Relaxed surfaces of UInAu2 (Fm-3m)

Miller indices refer to the conventional cell with roughly a = 7.0 Å. A slab's termination, or an adsorbate's site, needn't be the most stable one. Unless it was free, the lattice is the bulk crystal's, which may come from another functional.

A (110) slab (8 Au, 4 In and 4 U atoms), relaxed in RPBE:
16
Lattice="5.0037 0 0 0 7.2502 0 0 0 22.9255" pbc="T T F"
Au 2.502 1.812 7.543
Au 2.502 5.439 7.543
In 0 3.625 7.712
U 0 0 7.929
U 2.502 3.625 9.987
In 2.502 0 10.232
Au 0 1.796 10.343
Au 0 5.454 10.343
Au 2.502 1.829 12.583
Au 2.502 5.421 12.583
In 0 3.625 12.693
U 0 0 12.938
U 2.502 3.625 14.996
In 2.502 0 15.214
Au 0 1.814 15.382
Au 0 5.437 15.382

A (110) slab with H added as an adsorbate (8 Au, 1 H, 4 In and 4 U atoms, net moment 0.1 μB), relaxed in RPBE with the first 8 atoms held:
17
Lattice="5.0037 0 0 0 7.2502 0 0 0 22.9255" pbc="T T F"
Au 2.502 1.812 6.293
Au 2.502 5.439 6.293
In 0 3.625 6.461
U 0 0 6.679
U 2.502 3.625 8.737
In 2.502 0 8.982
Au 0 1.796 9.093
Au 0 5.454 9.093
Au 2.507 1.845 11.355
In 0.001 3.628 11.449
Au 2.498 5.407 11.351
U 0 0.004 11.669
U 2.508 3.641 13.844
In 2.51 0.005 13.96
Au 0.011 1.774 14.116
Au 0.006 5.516 14.147
H 0.052 3.689 14.877

A (110) slab with H added as an adsorbate (8 Au, 1 H, 4 In and 4 U atoms, net moment 0.1 μB), relaxed in RPBE with the first 8 atoms held:
17
Lattice="5.0037 0 0 0 7.2502 0 0 0 22.9255" pbc="T T F"
Au 2.502 1.812 6.293
Au 2.502 5.439 6.293
In 0 3.625 6.461
U 0 0 6.679
U 2.502 3.625 8.737
In 2.502 0 8.982
Au 0 1.796 9.093
Au 0 5.454 9.093
Au 2.479 1.84 11.347
Au 2.479 5.41 11.347
In 4.981 3.625 11.455
U 4.982 0 11.688
U 2.482 3.625 13.837
In 2.477 0 13.973
Au 4.979 1.754 14.153
Au 4.979 5.496 14.153
H 4.965 3.625 14.877

A (110) slab with CO added as an adsorbate (8 Au, 1 C, 4 In, 1 O and 4 U atoms, net moment 0.1 μB), relaxed in RPBE with the first 8 atoms held:
18
Lattice="5.0037 0 0 0 7.2502 0 0 0 22.9255" pbc="T T F"
Au 2.502 1.812 6.293
Au 2.502 5.439 6.293
In 0 3.625 6.461
U 0 0 6.679
U 2.502 3.625 8.737
In 2.502 0 8.982
Au 0 1.796 9.093
Au 0 5.454 9.093
Au 2.489 1.853 11.345
Au 2.497 5.398 11.342
In 5.001 3.627 11.463
U 4.978 -0.001 11.661
In 2.514 0.001 13.943
U 2.483 3.63 13.86
Au 0.015 1.755 14.103
Au 0.014 5.505 14.108
C 1.369 3.654 16.023
O 0.985 3.661 17.123
